Relaxed structures from a DFT study of these cases:
- Mo in place of one Cu atom in the top plane of the Cu(110) surface
- Mo in place of one Cu atom 1.2 Å below the Cu(110) surface
- Mo in place of one Cu atom 2.5 Å below the Cu(110) surface
- Mo in place of one Cu atom 3.7 Å below the Cu(110) surface

They can include metastable forms, forms that only their symmetry keeps from distorting, and reference structures, such as a clean host or a free molecule. Many lattices were held, and may come from another functional. Learned potentials proposed many of the starting structures, and made any amorphous part.

A slab (53 Cu and 1 Mo atoms), relaxed in rev-vdW-DF2 with the first 18 atoms held:
54
Lattice="7.6515 0 0 -2.5505 7.2139 0 0 0 23.7" pbc="T T F"
Cu 0 0 5.5
Cu 3.401 1.202 5.5
Cu -0.85 2.405 5.5
Cu 2.551 3.607 5.5
Cu -1.7 4.809 5.5
Cu 1.7 6.012 5.5
Cu 5.526 0.601 6.775
Cu 1.275 1.803 6.775
Cu 4.676 3.006 6.775
Cu 0.425 4.208 6.775
Cu 3.826 5.41 6.775
Cu -0.425 6.613 6.775
Cu 0 0 8.05
Cu 3.401 1.202 8.05
Cu -0.85 2.405 8.05
Cu 2.551 3.607 8.05
Cu -1.7 4.809 8.05
Cu 1.7 6.012 8.05
Cu 5.53 0.603 9.328
Cu 1.276 1.805 9.326
Cu 4.678 3.005 9.326
Cu 0.423 4.208 9.326
Cu 3.825 5.409 9.326
Cu -0.429 6.61 9.328
Cu 0 0 10.607
Cu 3.403 1.204 10.602
Cu 6.799 2.405 10.608
Cu 2.551 3.607 10.604
Cu -1.698 4.808 10.608
Cu 1.699 6.009 10.602
Cu 5.527 0.602 11.879
Cu 1.267 1.798 11.878
Cu 4.678 3.005 11.887
Cu 0.423 4.207 11.888
Cu 3.835 5.415 11.878
Cu -0.425 6.611 11.879
Cu 3.397 1.202 13.14
Cu 2.551 3.607 13.133
Cu 1.706 6.011 13.14
Cu 0 -0.001 13.18
Cu -0.847 2.406 13.154
Cu 5.948 4.807 13.154
Cu 5.512 0.607 14.473
Cu 1.283 1.815 14.477
Cu 4.668 2.999 14.467
Cu 0.434 4.214 14.466
Cu 3.818 5.399 14.479
Cu -0.41 6.605 14.47
Cu 3.377 1.192 15.633
Cu 6.791 2.428 15.644
Cu 2.55 3.607 15.624
Cu -1.689 4.786 15.644
Cu 1.722 6.02 15.633
Mo 0.002 0 15.72

A slab (53 Cu and 1 Mo atoms), relaxed in rev-vdW-DF2 with the first 18 atoms held:
54
Lattice="7.6515 0 0 -2.5505 7.2139 0 0 0 23.7" pbc="T T F"
Cu 0 0 5.5
Cu 3.401 1.202 5.5
Cu -0.85 2.405 5.5
Cu 2.551 3.607 5.5
Cu -1.7 4.809 5.5
Cu 1.7 6.012 5.5
Cu 5.526 0.601 6.775
Cu 1.275 1.803 6.775
Cu 4.676 3.006 6.775
Cu 0.425 4.208 6.775
Cu 3.826 5.41 6.775
Cu -0.425 6.613 6.775
Cu 0 0 8.05
Cu 3.401 1.202 8.05
Cu -0.85 2.405 8.05
Cu 2.551 3.607 8.05
Cu -1.7 4.809 8.05
Cu 1.7 6.012 8.05
Cu 5.526 0.601 9.33
Cu 1.28 1.801 9.335
Cu 4.676 3.005 9.328
Cu 0.425 4.208 9.324
Cu 3.826 5.41 9.328
Cu -0.43 6.614 9.335
Cu 3.398 1.201 10.617
Cu -0.838 2.407 10.597
Cu 2.551 3.605 10.61
Cu -1.701 4.81 10.61
Cu 1.689 6.009 10.597
Cu -2.548 7.213 10.617
Cu 5.527 0.601 11.873
Cu 1.28 1.801 11.914
Cu 4.684 2.998 11.884
Cu 0.426 4.208 11.893
Cu 3.819 5.416 11.884
Cu -0.429 6.613 11.914
Cu 6.796 2.384 13.148
Cu 1.707 6.03 13.149
Cu 0.002 0 13.172
Cu 3.4 1.199 13.172
Cu 2.574 3.601 13.164
Cu 5.929 4.811 13.164
Cu 5.527 0.599 14.461
Cu 1.286 1.791 14.538
Cu 4.689 2.999 14.475
Mo 0.426 4.206 14.536
Cu 3.815 5.412 14.475
Cu -0.434 6.621 14.538
Cu 3.438 1.203 15.662
Cu 6.751 2.378 15.716
Cu 2.604 3.602 15.729
Cu 5.9 4.809 15.729
Cu 1.753 6.034 15.716
Cu 5.066 7.208 15.662

A slab (53 Cu and 1 Mo atoms), relaxed in rev-vdW-DF2 with the first 18 atoms held:
54
Lattice="7.6515 0 0 -2.5505 7.2139 0 0 0 23.7" pbc="T T F"
Cu 0 0 5.5
Cu 3.401 1.202 5.5
Cu -0.85 2.405 5.5
Cu 2.551 3.607 5.5
Cu -1.7 4.809 5.5
Cu 1.7 6.012 5.5
Cu 5.526 0.601 6.775
Cu 1.275 1.803 6.775
Cu 4.676 3.006 6.775
Cu 0.425 4.208 6.775
Cu 3.826 5.41 6.775
Cu -0.425 6.613 6.775
Cu 0 0 8.05
Cu 3.401 1.202 8.05
Cu -0.85 2.405 8.05
Cu 2.551 3.607 8.05
Cu -1.7 4.809 8.05
Cu 1.7 6.012 8.05
Cu 5.523 0.604 9.325
Cu 1.269 1.801 9.318
Cu 4.679 3.005 9.332
Cu 0.422 4.209 9.332
Cu 3.833 5.413 9.318
Cu -0.421 6.61 9.325
Cu 0 0 10.598
Cu 3.392 1.205 10.597
Cu -0.847 2.404 10.614
Cu 2.551 3.607 10.591
Cu 5.949 4.81 10.614
Cu 1.709 6.009 10.597
Cu 5.499 0.602 11.879
Cu 1.293 1.823 11.882
Cu 4.668 3 11.89
Cu 0.433 4.213 11.89
Cu 3.808 5.39 11.882
Cu -0.398 6.611 11.879
Cu 3.395 1.201 13.165
Cu -0.858 2.426 13.152
Cu 2.551 3.607 13.169
Cu -1.693 4.786 13.152
Cu 1.706 6.012 13.165
Mo -2.55 7.213 13.229
Cu 5.491 0.592 14.516
Cu 1.3 1.837 14.509
Cu 4.663 2.994 14.486
Cu 0.438 4.22 14.485
Cu 3.801 5.376 14.509
Cu -0.389 6.622 14.516
Cu -0.852 2.418 15.621
Cu 5.954 4.797 15.621
Cu 0 0 15.721
Cu 3.404 1.207 15.674
Cu 2.55 3.607 15.693
Cu 1.697 6.007 15.674

A slab (53 Cu and 1 Mo atoms), relaxed in rev-vdW-DF2 with the first 18 atoms held:
54
Lattice="7.6515 0 0 -2.5505 7.2139 0 0 0 23.7" pbc="T T F"
Cu 0 0 5.5
Cu 3.401 1.202 5.5
Cu -0.85 2.405 5.5
Cu 2.551 3.607 5.5
Cu -1.7 4.809 5.5
Cu 1.7 6.012 5.5
Cu 5.526 0.601 6.775
Cu 1.275 1.803 6.775
Cu 4.676 3.006 6.775
Cu 0.425 4.208 6.775
Cu 3.826 5.41 6.775
Cu -0.425 6.613 6.775
Cu 0 0 8.05
Cu 3.401 1.202 8.05
Cu -0.85 2.405 8.05
Cu 2.551 3.607 8.05
Cu -1.7 4.809 8.05
Cu 1.7 6.012 8.05
Cu 5.536 0.597 9.329
Cu 1.275 1.803 9.314
Cu 4.666 3.01 9.329
Cu 0.426 4.211 9.343
Cu 3.826 5.41 9.32
Cu -0.426 6.61 9.343
Cu 3.437 1.194 10.614
Cu 6.765 2.413 10.614
Cu 2.566 3.633 10.61
Cu 5.944 4.806 10.625
Cu 1.708 6.015 10.625
Cu 5.086 7.188 10.61
Cu 5.541 0.601 11.921
Mo 1.276 1.803 11.916
Cu 4.661 3.005 11.921
Cu 0.417 4.226 11.92
Cu 3.826 5.41 11.92
Cu -0.416 6.595 11.92
Cu 3.44 1.199 13.219
Cu 6.763 2.406 13.219
Cu 2.572 3.637 13.225
Cu 5.936 4.8 13.193
Cu 1.716 6.02 13.193
Cu 5.08 7.183 13.224
Cu 1.276 1.803 14.543
Cu 0.426 4.205 14.501
Cu -0.426 6.615 14.501
Cu 5.541 0.6 14.555
Cu 4.662 3.007 14.555
Cu 3.826 5.41 14.561
Cu 0.029 0.005 15.725
Cu 3.391 1.196 15.706
Cu -0.84 2.41 15.706
Cu 2.522 3.601 15.725
Cu -1.677 4.817 15.674
Cu 1.678 6.003 15.674
